Relaxed point defects in Mg2SbN3 (Cmc21)

Each is one defect in a periodic cell, named by the atoms that it adds and removes. Nearby atoms may have rearranged, and its site needn't be the most stable one. Unless it was free, the lattice is the bulk crystal's, which may come from another functional.

One N vacancy (Mg24N35Sb12, charge +3), loosely relaxed in r2SCAN:
71
Lattice="10.2561 0 0 0 0 10.7149 5.128 -8.8458 5.3575" pbc="T T T"
N 10.255 -2.033 2.015
N 3.482 -1.934 2.064
N 6.775 -1.927 2.065
Sb 10.256 -3.978 2.649
Sb 5.126 -1.04 2.648
Mg 3.324 -3.88 2.712
Mg 6.934 -3.879 2.705
Mg 1.747 -0.998 2.675
Mg 8.511 -0.998 2.682
N 5.123 -6.801 4.696
N 10.254 -3.857 4.69
N 1.649 -1.049 4.746
N 5.124 -0.915 4.693
N 8.609 -6.918 4.772
N 11.897 -6.921 4.764
N 3.455 -3.976 4.775
N 6.797 -3.975 4.765
N 8.604 -1.051 4.752
Mg 6.891 -7.884 5.28
Mg 13.61 -7.886 5.284
Sb 10.254 -7.819 5.329
Sb 5.129 -4.831 5.259
Sb 10.256 -1.931 5.333
Mg 8.53 -4.94 5.365
Mg 11.977 -4.944 5.366
Mg 3.387 -2.006 5.36
Mg 6.863 -2.007 5.363
N 5.129 -4.971 7.33
N 10.256 -7.948 7.369
N 6.805 -7.826 7.445
N 13.707 -7.828 7.447
N 8.606 -4.864 7.442
N 11.904 -4.867 7.444
N 10.258 -2.032 7.373
N 3.472 -1.906 7.441
N 6.781 -1.907 7.44
Sb 5.129 -6.928 7.747
Mg 8.551 -6.833 8.021
Mg 11.959 -6.835 8.024
Sb 10.255 -3.975 8.004
Mg 3.368 -3.893 7.972
Mg 6.888 -3.891 7.978
Mg 1.736 -0.976 8.047
Sb 5.128 -1.02 7.998
Mg 8.519 -0.978 8.044
N 10.253 -3.851 10.049
N 5.124 -0.915 10.044
N 8.612 -6.915 10.099
N 11.893 -6.915 10.098
N 3.454 -3.98 10.086
N 6.797 -3.98 10.094
N 1.635 -1.012 10.122
N 8.616 -1.017 10.119
Sb 10.253 -7.818 10.675
Mg 8.547 -4.949 10.724
Mg 11.96 -4.947 10.722
Mg 3.363 -1.919 10.712
Mg 6.884 -1.917 10.714
Sb 10.256 -1.923 10.693
Mg 7.14 -8.069 10.827
Mg 13.367 -8.067 10.823
Sb 5.123 -4.594 10.813
N 10.255 -7.926 12.717
N 6.78 -7.805 12.803
N 13.732 -7.806 12.796
N 5.13 -4.953 12.789
N 8.61 -4.868 12.792
N 11.905 -4.864 12.792
Sb 5.126 -6.939 13.367
Mg 8.533 -6.833 13.408
Mg 11.979 -6.831 13.404

One Mg vacancy (Mg23N36Sb12, charge -1, atomic moments summing to 0.7 μB), relaxed in r2SCAN:
71
Lattice="10.2561 0 0 0 0 10.7149 5.128 -8.8458 5.3575" pbc="T T T"
N 10.242 -2.064 2.016
N 3.507 -1.943 2.081
N 6.788 -1.924 2.078
Mg 1.752 -1.027 2.627
Sb 5.14 -1.032 2.645
Sb 10.24 -4.007 2.653
Mg 3.385 -3.915 2.69
Mg 6.87 -3.91 2.671
Mg 8.52 -0.974 2.676
N 8.708 -6.819 4.746
N 4.967 -6.736 4.672
N 6.766 -3.954 4.749
N 10.253 -3.848 4.696
N 1.651 -1.019 4.726
N 5.136 -0.898 4.691
N 11.949 -6.942 4.773
N 3.458 -3.923 4.773
N 8.606 -1.024 4.757
Mg 13.66 -7.909 5.345
Sb 10.26 -7.787 5.308
Sb 5.109 -4.854 5.289
Mg 12.006 -4.949 5.348
Sb 10.264 -1.906 5.318
Mg 8.489 -4.931 5.362
Mg 3.378 -1.963 5.355
Mg 6.874 -1.986 5.355
N 5.129 -4.974 7.349
N 10.283 -7.942 7.366
N 13.733 -7.838 7.433
N 11.909 -4.865 7.438
N 8.602 -4.841 7.437
N 10.269 -2.029 7.363
N 3.48 -1.894 7.43
N 6.783 -1.914 7.436
N 6.812 -7.836 7.701
Sb 5.087 -6.898 7.985
Mg 12.006 -6.852 8.02
Mg 8.574 -6.827 7.98
Sb 10.259 -3.971 8.011
Mg 3.371 -3.874 8.03
Mg 6.872 -3.896 8.031
Sb 5.133 -1.021 8.005
Mg 8.52 -0.953 8.033
Mg 1.757 -0.915 8.09
N 5.119 -6.805 10.024
N 5.144 -0.906 10.047
N 8.61 -6.93 10.081
N 11.916 -6.918 10.106
N 3.482 -3.983 10.112
N 6.772 -3.98 10.11
N 10.216 -3.902 10.052
N 1.677 -1.194 10.097
N 8.606 -1.049 10.114
Mg 6.872 -7.887 10.685
Mg 13.642 -7.89 10.717
Sb 10.263 -7.8 10.679
Mg 8.494 -4.956 10.703
Sb 5.126 -4.866 10.691
Mg 11.996 -4.929 10.71
Mg 3.4 -1.985 10.72
Mg 6.878 -1.994 10.708
Sb 10.267 -1.933 10.674
N 10.263 -7.923 12.723
N 5.13 -4.996 12.727
N 6.777 -7.81 12.758
N 13.75 -7.825 12.782
N 8.59 -4.881 12.782
N 11.905 -4.874 12.8
Sb 5.141 -6.945 13.406
Mg 8.479 -6.863 13.447
Mg 12.027 -6.859 13.411

One Sb vacancy (Mg24N36Sb11, charge -5), loosely relaxed in r2SCAN:
71
Lattice="10.2561 0 0 0 0 10.7149 5.128 -8.8458 5.3575" pbc="T T T"
N 10.267 -2.074 2.032
N 3.508 -1.973 2.105
N 6.769 -1.964 2.103
Sb 5.136 -1.012 2.628
Sb 10.259 -4.01 2.65
Mg 3.417 -3.924 2.721
Mg 6.847 -3.923 2.717
Mg 1.765 -0.896 2.654
Mg 8.517 -0.893 2.661
N 5.117 -6.81 4.52
N 8.623 -6.906 4.709
N 11.881 -6.909 4.713
N 10.256 -3.893 4.701
N 5.128 -0.9 4.694
N 3.475 -4 4.763
N 6.777 -4.001 4.758
N 1.665 -1.079 4.758
N 8.589 -1.088 4.763
Sb 10.258 -1.929 5.314
Mg 6.812 -7.855 5.426
Mg 13.685 -7.856 5.442
Sb 10.25 -7.782 5.355
Mg 8.471 -4.963 5.371
Mg 12.037 -4.963 5.371
Sb 5.126 -4.947 5.428
Mg 3.397 -2.04 5.355
Mg 6.858 -2.043 5.358
N 6.976 -7.926 7.377
N 10.265 -7.902 7.394
N 13.576 -7.914 7.408
N 8.618 -4.849 7.448
N 11.899 -4.844 7.449
N 5.128 -4.723 7.351
N 10.259 -2.029 7.368
N 3.461 -1.883 7.438
N 6.798 -1.887 7.441
Mg 8.435 -6.864 8.028
Mg 12.089 -6.86 8.024
Sb 10.257 -3.969 8.022
Mg 3.428 -3.926 8.01
Mg 6.83 -3.931 8.01
Sb 5.129 -1.042 8.009
Mg 1.742 -0.934 8.028
Mg 8.518 -0.937 8.029
N 8.621 -6.886 10.131
N 11.887 -6.884 10.127
N 3.473 -3.935 10.109
N 6.783 -3.936 10.107
N 10.255 -3.852 10.075
N 1.649 -1.056 10.08
N 8.604 -1.056 10.085
N 5.125 -0.901 10.067
Mg 6.849 -7.88 10.58
Mg 13.662 -7.882 10.563
Sb 10.257 -7.794 10.674
N 5.126 -6.826 10.716
Sb 5.128 -4.881 10.659
Mg 8.485 -4.92 10.707
Mg 12.026 -4.92 10.709
Mg 3.372 -1.972 10.747
Mg 6.882 -1.975 10.744
Sb 10.257 -1.882 10.705
N 10.259 -7.938 12.722
N 5.132 -4.86 12.736
N 6.835 -7.864 12.767
N 13.678 -7.87 12.759
N 8.601 -4.879 12.784
N 11.919 -4.883 12.788
Sb 5.126 -6.898 13.065
Mg 8.494 -6.877 13.373
Mg 12.023 -6.88 13.377

One Sb vacancy (Mg24N36Sb11, charge -4, atomic moments summing to 0.7 μB), loosely relaxed in r2SCAN:
71
Lattice="10.2561 0 0 0 0 10.7149 5.128 -8.8458 5.3575" pbc="T T T"
N 10.259 -2.079 2.024
N 3.487 -1.939 2.094
N 6.769 -1.944 2.093
Sb 5.131 -1.019 2.634
Sb 10.259 -4.011 2.651
Mg 3.41 -3.91 2.711
Mg 6.851 -3.913 2.708
Mg 1.731 -0.92 2.67
Mg 8.524 -0.923 2.669
N 5.123 -6.79 4.521
N 8.622 -6.908 4.732
N 11.894 -6.909 4.731
N 6.782 -3.986 4.75
N 10.257 -3.885 4.698
N 5.128 -0.901 4.693
N 3.475 -3.984 4.754
N 1.661 -1.068 4.764
N 8.594 -1.074 4.766
Sb 10.258 -7.785 5.344
Sb 10.257 -1.927 5.32
Mg 13.709 -7.853 5.379
Mg 6.801 -7.849 5.37
Sb 5.129 -4.921 5.413
Mg 8.474 -4.949 5.365
Mg 12.039 -4.95 5.366
Mg 3.392 -2.033 5.362
Mg 6.863 -2.035 5.363
N 5.133 -4.763 7.344
N 6.948 -7.932 7.357
N 10.257 -7.912 7.386
N 13.578 -7.935 7.364
N 8.612 -4.847 7.444
N 11.906 -4.848 7.445
N 10.259 -2.037 7.37
N 3.462 -1.886 7.443
N 6.795 -1.885 7.444
Mg 8.427 -6.842 8.033
Mg 12.096 -6.847 8.027
Sb 10.259 -3.979 8.016
Mg 3.44 -3.932 8.007
Mg 6.822 -3.93 8.008
Sb 5.128 -1.037 8.005
Mg 1.742 -0.941 8.038
Mg 8.518 -0.943 8.037
N 8.616 -6.899 10.125
N 11.899 -6.898 10.12
N 3.476 -3.945 10.106
N 6.783 -3.944 10.105
N 10.257 -3.865 10.067
N 1.647 -1.054 10.095
N 8.607 -1.057 10.094
N 5.126 -0.897 10.06
Mg 6.858 -7.886 10.644
Mg 13.659 -7.888 10.631
Sb 10.259 -7.796 10.672
N 5.129 -6.833 10.72
Sb 5.13 -4.885 10.661
Mg 8.484 -4.927 10.707
Mg 12.03 -4.928 10.706
Mg 3.375 -1.982 10.731
Mg 6.879 -1.983 10.729
Sb 10.256 -1.902 10.696
N 10.259 -7.932 12.72
N 5.13 -4.852 12.736
N 6.835 -7.861 12.802
N 13.682 -7.867 12.795
N 8.602 -4.88 12.787
N 11.917 -4.88 12.788
Sb 5.127 -6.888 13.078
Mg 8.497 -6.872 13.388
Mg 12.022 -6.874 13.386

One interstitial N atom (Mg24N37Sb12, charge +1), loosely relaxed in r2SCAN:
73
Lattice="10.2561 0 0 0 0 10.7149 5.128 -8.8458 5.3575" pbc="T T T"
N 10.238 -1.995 2.008
N 6.761 -1.954 2.099
N 3.485 -1.896 2.072
Sb 10.278 -3.951 2.643
Sb 5.13 -1.018 2.638
Mg 3.399 -3.862 2.695
Mg 6.884 -3.912 2.683
Mg 1.765 -0.932 2.662
Mg 8.473 -1.184 2.809
N 11.838 -6.826 4.625
N 5.168 -6.767 4.656
N 10.279 -3.822 4.688
N 1.688 -0.99 4.739
N 5.143 -0.883 4.684
N 8.608 -6.897 4.774
N 6.807 -3.953 4.756
N 3.5 -3.95 4.779
N 8.634 -0.997 4.839
Sb 10.272 -7.771 5.317
Mg 12.022 -4.918 5.348
Sb 5.158 -4.833 5.32
Sb 10.319 -1.891 5.322
Mg 6.884 -7.854 5.358
Mg 8.533 -4.913 5.356
Mg 3.406 -1.967 5.361
Mg 6.862 -1.98 5.36
N 13.215 -8.138 6.516
N 10.249 -7.91 7.371
N 6.832 -7.785 7.444
N 5.18 -4.93 7.374
N 11.933 -4.876 7.446
N 8.632 -4.827 7.437
N 10.327 -2.03 7.354
N 3.493 -1.898 7.443
N 6.778 -1.895 7.413
N 13.515 -7.935 7.668
Mg 8.553 -1.031 7.911
Mg 8.542 -6.812 8.021
Sb 10.287 -3.96 8.009
Mg 3.409 -3.879 8.028
Mg 6.916 -3.85 8.045
Sb 5.141 -1.018 8.012
Mg 1.782 -0.93 8.047
Sb 5.242 -6.846 8.073
Mg 11.8 -6.767 8.173
N 10.297 -3.837 10.05
N 8.629 -1.105 9.983
N 8.631 -6.882 10.097
N 5.164 -6.76 10.122
N 3.505 -3.935 10.107
N 6.81 -3.936 10.119
N 1.667 -0.987 10.127
N 5.158 -0.873 10.056
N 11.925 -6.895 10.213
Mg 6.924 -7.863 10.71
Sb 10.244 -7.801 10.7
Mg 8.537 -4.907 10.712
Mg 12.035 -4.877 10.716
Sb 5.156 -4.793 10.697
Mg 3.4 -1.955 10.71
Mg 6.903 -1.948 10.725
Sb 10.275 -1.887 10.662
Mg 13.662 -7.859 10.8
N 10.249 -7.923 12.727
N 5.142 -4.937 12.735
N 6.839 -7.8 12.779
N 8.632 -4.846 12.798
N 11.936 -4.787 12.771
N 13.762 -7.792 12.963
Sb 5.226 -6.866 13.323
Mg 11.942 -6.769 13.268
Mg 8.545 -6.823 13.414
Mg 13.608 -7.888 15.28

One interstitial N atom (Mg24N37Sb12, charge +3), loosely relaxed in r2SCAN:
73
Lattice="10.2561 0 0 0 0 10.7149 5.128 -8.8458 5.3575" pbc="T T T"
N 10.26 -2.028 1.98
N 3.467 -1.926 2.005
N 6.788 -1.952 2.1
Mg 3.496 -3.867 2.576
Sb 10.149 -3.943 2.594
Mg 6.869 -3.939 2.672
Sb 5.114 -1.134 2.679
Mg 1.76 -0.968 2.666
Mg 8.519 -1.004 2.693
Mg 12.083 -4.766 4.511
N 10.228 -3.836 4.63
N 5.106 -6.801 4.691
N 3.589 -3.904 4.677
N 5.127 -0.945 4.714
N 8.615 -6.913 4.769
N 6.825 -3.996 4.756
N 1.668 -1.04 4.758
N 8.608 -1.044 4.768
Mg 6.85 -7.884 5.335
Sb 5.171 -4.862 5.309
Sb 10.267 -1.913 5.298
Mg 8.544 -4.937 5.373
Mg 3.385 -1.994 5.384
Mg 6.891 -2.016 5.36
Sb 10.122 -7.89 5.459
Mg 13.728 -7.871 5.472
N 11.888 -6.616 5.546
N 11.239 -5.832 6.443
N 11.875 -4.976 7.234
N 5.133 -5.015 7.349
N 6.771 -7.842 7.408
N 10.283 -2.055 7.364
N 6.792 -1.923 7.44
N 10.222 -8.019 7.479
N 13.741 -7.852 7.531
N 8.568 -4.893 7.46
N 3.48 -1.953 7.47
Sb 5.155 -6.945 8.022
Mg 3.469 -3.935 7.986
Mg 6.835 -3.901 8.025
Sb 10.119 -3.925 8.045
Sb 5.14 -1.051 7.996
Mg 1.76 -0.952 8.027
Mg 8.498 -0.943 8.044
Mg 8.466 -6.885 8.054
Mg 12.017 -7.133 8.275
N 8.554 -6.928 10.109
N 5.135 -6.817 10.052
N 3.441 -4.017 10.074
N 6.754 -3.96 10.091
N 10.262 -3.843 10.06
N 1.661 -1.014 10.095
N 8.589 -0.973 10.13
N 5.19 -0.886 10.054
N 11.875 -6.913 10.343
Mg 3.376 -2.009 10.65
Mg 6.85 -7.905 10.731
Sb 10.15 -7.865 10.679
Mg 13.71 -7.936 10.707
Mg 8.456 -4.955 10.686
Sb 5.128 -4.878 10.653
Mg 6.894 -2.006 10.735
Sb 10.257 -1.851 10.665
Mg 11.988 -4.869 10.78
N 10.205 -7.964 12.726
Mg 11.987 -6.893 12.743
N 5.138 -5.006 12.691
N 8.575 -4.912 12.745
N 6.771 -7.827 12.808
N 13.742 -7.833 12.802
N 11.903 -4.869 13.016
Sb 5.129 -6.933 13.364
Mg 8.495 -6.873 13.394

One interstitial N atom (Mg24N37Sb12, charge -1), loosely relaxed in r2SCAN:
73
Lattice="10.2561 0 0 0 0 10.7149 5.128 -8.8458 5.3575" pbc="T T T"
N 10.263 -2.046 2.017
N 3.482 -1.898 2.065
N 6.786 -1.905 2.076
Sb 10.256 -3.997 2.637
Sb 5.134 -1.025 2.64
Mg 1.75 -0.947 2.657
Mg 8.515 -0.931 2.662
Mg 6.911 -3.859 2.76
Mg 3.332 -3.844 2.771
N 5.133 -6.79 4.536
N 8.611 -6.908 4.731
N 10.249 -3.88 4.685
N 1.705 -1.147 4.734
N 5.138 -0.914 4.69
N 11.888 -6.891 4.752
N 3.466 -3.973 4.825
N 6.794 -3.968 4.818
N 8.582 -1.083 4.756
Mg 6.839 -7.866 5.223
Mg 13.664 -7.878 5.193
Sb 10.254 -7.785 5.323
Sb 5.131 -4.91 5.265
Sb 10.262 -1.928 5.304
Mg 8.507 -4.945 5.374
Mg 12.001 -4.934 5.381
Mg 3.419 -2.022 5.386
Mg 6.867 -2.01 5.386
N 6.803 -7.861 7.296
N 13.719 -7.839 7.29
N 5.125 -5.028 7.334
N 10.258 -7.926 7.367
N 10.257 -2.064 7.354
N 3.483 -1.898 7.444
N 8.602 -4.882 7.457
N 11.917 -4.874 7.459
N 6.766 -1.936 7.456
Sb 5.141 -7.009 7.901
Mg 8.478 -6.879 8.011
Mg 12.037 -6.873 7.991
Sb 10.259 -3.999 8.017
Mg 3.411 -3.902 8.013
Mg 6.839 -3.937 8.022
Mg 1.726 -0.957 8.019
Sb 5.132 -1.017 8.009
Mg 8.516 -1.004 8.049
N 5.35 -7.336 9.854
N 8.636 -6.933 10.094
N 11.937 -6.941 10.081
N 6.782 -3.93 10.111
N 10.262 -3.881 10.061
N 3.447 -3.827 10.093
N 8.616 -1.06 10.108
N 1.617 -1.017 10.078
N 5.134 -0.883 10.054
Mg 7.014 -8.024 10.723
Sb 10.287 -7.805 10.659
Mg 8.485 -4.952 10.702
Mg 12.064 -4.949 10.696
Mg 6.899 -1.952 10.711
Mg 3.343 -1.892 10.7
Sb 10.26 -1.929 10.683
Mg 13.608 -7.949 10.773
N 4.78 -6.489 10.876
Sb 5.088 -4.559 10.874
N 10.262 -7.924 12.709
N 6.802 -7.835 12.786
N 8.593 -4.862 12.786
N 11.922 -4.865 12.788
N 13.676 -7.894 12.908
N 5.109 -4.772 12.918
Sb 5.101 -6.866 13.099
Mg 8.502 -6.85 13.371
Mg 12 -6.85 13.397

One interstitial N atom (Mg24N37Sb12, charge -3), loosely relaxed in r2SCAN:
73
Lattice="10.2561 0 0 0 0 10.7149 5.128 -8.8458 5.3575" pbc="T T T"
N 10.228 -2.072 2.053
N 6.739 -1.957 2.131
N 3.445 -1.851 2.098
Sb 10.3 -4.023 2.705
Mg 3.42 -3.875 2.696
Sb 5.119 -0.996 2.662
Mg 1.669 -0.893 2.675
Mg 6.816 -3.947 2.764
Mg 8.483 -1.142 2.877
N 5.267 -6.837 4.428
N 11.819 -6.959 4.549
N 3.494 -3.903 4.732
N 5.107 -0.882 4.705
N 8.568 -6.929 4.794
N 6.663 -4.063 4.829
N 10.323 -3.958 4.751
N 1.609 -1.04 4.752
N 8.549 -1.283 4.958
Mg 13.683 -7.75 5.059
Mg 6.816 -7.868 5.346
Sb 10.244 -7.793 5.299
Mg 3.358 -1.989 5.346
Mg 8.448 -4.927 5.375
Mg 6.774 -2.116 5.442
Sb 10.278 -2.01 5.388
Mg 12.218 -5.106 5.487
Sb 4.98 -5.009 5.485
N 13.891 -6.301 6.418
N 10.281 -7.892 7.36
N 6.647 -7.771 7.411
N 10.295 -2.035 7.439
N 3.463 -1.913 7.44
N 8.616 -4.825 7.451
N 6.779 -1.85 7.496
N 5.345 -4.786 7.605
N 11.895 -4.844 7.553
Sb 4.921 -6.843 7.936
Mg 8.413 -6.819 7.982
Mg 3.45 -3.935 8.027
Sb 5.103 -1.024 8.025
Mg 1.752 -0.938 8.045
Mg 8.535 -0.909 7.958
Mg 12.132 -6.854 8.052
Sb 10.255 -3.975 8.071
Mg 6.976 -3.807 8.138
N 13.711 -8.072 8.384
N 8.571 -6.889 10.064
N 5.207 -6.701 10.077
N 3.495 -3.912 10.124
N 10.222 -3.826 10.118
N 1.635 -1.029 10.137
N 8.606 -0.958 10.112
N 5.095 -0.908 10.076
N 11.836 -6.851 10.215
N 6.868 -3.861 10.208
Mg 13.656 -7.949 10.469
Mg 6.844 -7.871 10.621
Sb 5.185 -4.795 10.618
Sb 10.206 -7.777 10.675
Mg 12.025 -4.882 10.698
Mg 3.362 -1.97 10.741
Sb 10.226 -1.882 10.723
Mg 8.504 -4.931 10.781
Mg 6.888 -1.914 10.769
N 10.197 -7.936 12.718
N 6.84 -7.849 12.68
N 13.765 -7.813 12.663
N 5.139 -4.935 12.659
N 11.948 -4.833 12.766
N 8.616 -4.879 12.87
Sb 5.181 -6.906 13.18
Mg 12.006 -6.861 13.202
Mg 8.481 -6.865 13.426

One interstitial N atom (Mg24N37Sb12, charge +2, atomic moments summing to 0.7 μB), loosely relaxed in r2SCAN:
73
Lattice="10.2561 0 0 0 0 10.7149 5.128 -8.8458 5.3575" pbc="T T T"
N 10.244 -2.006 2.005
N 3.489 -1.901 2.067
N 6.778 -1.924 2.077
Sb 10.265 -3.965 2.64
Sb 5.133 -1.024 2.64
Mg 3.381 -3.868 2.688
Mg 6.886 -3.9 2.674
Mg 1.762 -0.97 2.669
Mg 8.496 -1.199 2.796
N 5.162 -6.774 4.649
N 11.857 -6.85 4.664
N 10.267 -3.826 4.684
N 1.68 -0.996 4.739
N 5.141 -0.893 4.682
N 8.606 -6.9 4.772
N 3.481 -3.958 4.77
N 6.796 -3.954 4.754
N 8.627 -0.998 4.819
Mg 6.877 -7.864 5.313
Sb 10.264 -7.784 5.307
Mg 8.527 -4.915 5.349
Mg 12.004 -4.917 5.348
Sb 5.141 -4.834 5.28
Sb 10.307 -1.896 5.323
Mg 3.401 -1.973 5.358
Mg 6.86 -1.979 5.361
N 13.402 -8.02 6.647
N 10.285 -7.923 7.357
N 6.819 -7.816 7.416
N 5.133 -4.947 7.359
N 11.914 -4.868 7.441
N 8.611 -4.846 7.434
N 10.304 -2.032 7.356
N 3.484 -1.902 7.436
N 6.775 -1.89 7.416
N 13.745 -7.792 7.77
Mg 8.543 -1.023 7.931
Mg 8.579 -6.834 8.005
Sb 10.264 -3.961 8.002
Mg 3.372 -3.868 8.031
Mg 6.914 -3.831 8.029
Sb 5.13 -1.021 8.006
Mg 1.77 -0.941 8.042
Sb 5.412 -6.741 8.144
Mg 11.789 -6.744 8.163
N 10.272 -3.838 10.043
N 8.615 -1.075 10.024
N 5.146 -0.881 10.049
N 8.623 -6.9 10.082
N 5.158 -6.765 10.115
N 6.792 -3.951 10.1
N 3.479 -3.94 10.106
N 1.654 -0.994 10.121
N 11.919 -6.908 10.189
Mg 6.939 -7.891 10.737
Sb 10.242 -7.811 10.695
Mg 8.525 -4.92 10.703
Mg 12.009 -4.889 10.713
Sb 5.133 -4.768 10.704
Mg 3.386 -1.954 10.705
Mg 6.888 -1.963 10.704
Sb 10.266 -1.894 10.665
Mg 13.638 -7.876 10.799
N 10.245 -7.924 12.725
N 5.136 -4.94 12.733
N 6.831 -7.805 12.786
N 8.617 -4.848 12.788
N 11.923 -4.805 12.772
N 13.752 -7.795 12.954
Sb 5.214 -6.876 13.319
Mg 11.938 -6.778 13.286
Mg 8.538 -6.823 13.407
Mg 13.606 -7.886 15.303

One interstitial N atom (Mg24N37Sb12, charge -2, atomic moments summing to 0.7 μB), loosely relaxed in r2SCAN:
73
Lattice="10.2561 0 0 0 0 10.7149 5.128 -8.8458 5.3575" pbc="T T T"
N 10.25 -2.075 2.042
N 6.729 -1.974 2.102
N 3.451 -1.878 2.106
Sb 10.297 -4.022 2.694
Mg 3.409 -3.893 2.714
Sb 5.122 -1.007 2.654
Mg 1.691 -0.908 2.682
Mg 6.824 -3.947 2.752
Mg 8.483 -1.197 2.799
N 5.225 -6.829 4.509
N 11.819 -6.942 4.571
N 10.305 -3.923 4.742
N 5.113 -0.89 4.698
N 8.569 -6.924 4.787
N 3.48 -3.964 4.776
N 6.679 -4.038 4.811
N 1.626 -1.033 4.761
N 8.562 -1.197 4.878
Mg 13.65 -7.765 5.12
Sb 10.241 -7.796 5.299
Mg 6.833 -7.876 5.354
Mg 8.456 -4.925 5.37
Mg 6.799 -2.079 5.42
Mg 3.368 -2.005 5.35
Sb 10.271 -1.972 5.371
Mg 12.147 -5.085 5.492
Sb 5.026 -4.994 5.477
N 13.812 -6.413 6.592
N 10.289 -7.904 7.358
N 6.691 -7.781 7.424
N 8.612 -4.828 7.445
N 10.264 -2.007 7.419
N 3.469 -1.916 7.436
N 5.353 -4.794 7.528
N 11.876 -4.813 7.547
N 6.791 -1.842 7.483
Sb 5.013 -6.832 7.968
Mg 8.452 -6.82 7.993
Mg 12.13 -6.824 8.041
Mg 3.439 -3.935 8.016
Sb 5.108 -1.02 8.014
Mg 1.752 -0.941 8.038
Mg 8.527 -0.894 7.997
Sb 10.237 -3.949 8.058
Mg 6.975 -3.801 8.111
N 13.743 -8.107 8.294
N 8.58 -6.892 10.076
N 5.186 -6.712 10.063
N 3.493 -3.927 10.111
N 10.217 -3.82 10.105
N 1.638 -1.025 10.13
N 8.601 -0.959 10.136
N 5.095 -0.907 10.065
N 11.853 -6.861 10.182
N 6.844 -3.887 10.18
Mg 13.644 -7.916 10.511
Mg 6.857 -7.87 10.649
Sb 5.169 -4.798 10.646
Sb 10.219 -7.783 10.668
Mg 12.013 -4.885 10.688
Mg 3.363 -1.978 10.737
Mg 6.875 -1.932 10.746
Sb 10.233 -1.883 10.718
Mg 8.503 -4.929 10.767
N 10.208 -7.931 12.71
N 6.821 -7.832 12.716
N 13.761 -7.802 12.688
N 5.133 -4.946 12.682
N 11.945 -4.839 12.763
N 8.613 -4.872 12.856
Sb 5.167 -6.904 13.235
Mg 12.001 -6.854 13.232
Mg 8.492 -6.858 13.417

One interstitial Sb atom (Mg24N36Sb13, charge +5), loosely relaxed in r2SCAN:
73
Lattice="10.2561 0 0 0 0 10.7149 5.128 -8.8458 5.3575" pbc="T T T"
N 3.527 -1.982 2.013
N 10.223 -1.964 2.036
N 6.844 -1.87 2.085
Mg 1.78 -1.031 2.633
Sb 5.156 -1.023 2.561
Mg 6.913 -3.855 2.675
Sb 10.115 -3.871 2.735
Mg 3.463 -3.842 2.813
Mg 8.499 -0.869 2.785
N 5.203 -0.841 4.612
N 8.517 -6.895 4.663
N 5.161 -6.813 4.702
Mg 11.969 -4.921 4.722
N 6.842 -3.964 4.734
N 1.656 -1.03 4.694
N 11.818 -6.991 4.8
N 10.189 -3.835 4.756
N 8.651 -1.012 4.854
N 3.515 -3.949 4.974
Sb 10.072 -7.928 5.152
Mg 6.875 -7.921 5.317
Sb 5.236 -4.882 5.284
Mg 6.906 -1.996 5.318
Mg 3.427 -1.857 5.259
Mg 8.525 -4.949 5.397
Sb 10.308 -1.919 5.367
Mg 11.946 -6.963 6.834
N 10.206 -7.975 7.203
Mg 3.385 -3.811 7.236
N 5.182 -4.996 7.342
N 3.471 -1.836 7.334
N 6.864 -7.879 7.414
N 10.374 -2.119 7.406
N 6.805 -1.949 7.38
N 8.667 -4.891 7.482
N 11.996 -5.058 7.646
N 13.641 -7.522 7.807
Sb 5.31 -6.908 7.941
Sb 5.155 -1.083 7.931
Mg 8.601 -6.875 8.003
Mg 6.908 -3.894 8.019
Mg 8.559 -1.121 8.02
Mg 1.778 -0.946 8.042
Sb 10.285 -4.014 8.104
Sb 13.062 -5.988 9.143
N 4.899 -6.7 10
N 5.092 -1.011 9.968
N 8.632 -6.89 10.079
N 3.359 -4.243 10.138
N 6.77 -3.946 10.101
N 10.288 -3.859 10.13
N 8.594 -1.086 10.09
N 1.65 -1.04 10.119
N 12.001 -6.787 10.631
Mg 3.346 -2.052 10.62
Mg 6.918 -7.935 10.665
Sb 10.224 -7.816 10.689
Mg 8.514 -4.91 10.696
Mg 6.887 -1.968 10.729
Sb 10.245 -1.885 10.705
Sb 5.201 -4.82 10.779
Mg 13.69 -8.058 11.063
Mg 11.841 -4.721 11.221
N 10.255 -7.956 12.707
N 6.787 -7.826 12.703
N 5.133 -4.957 12.792
N 8.596 -4.854 12.75
N 13.767 -7.863 13.103
N 11.883 -4.782 13.225
Mg 11.94 -6.874 13.32
Mg 8.497 -6.832 13.312
Sb 5.222 -6.913 13.378
Mg 13.64 -7.941 15.363
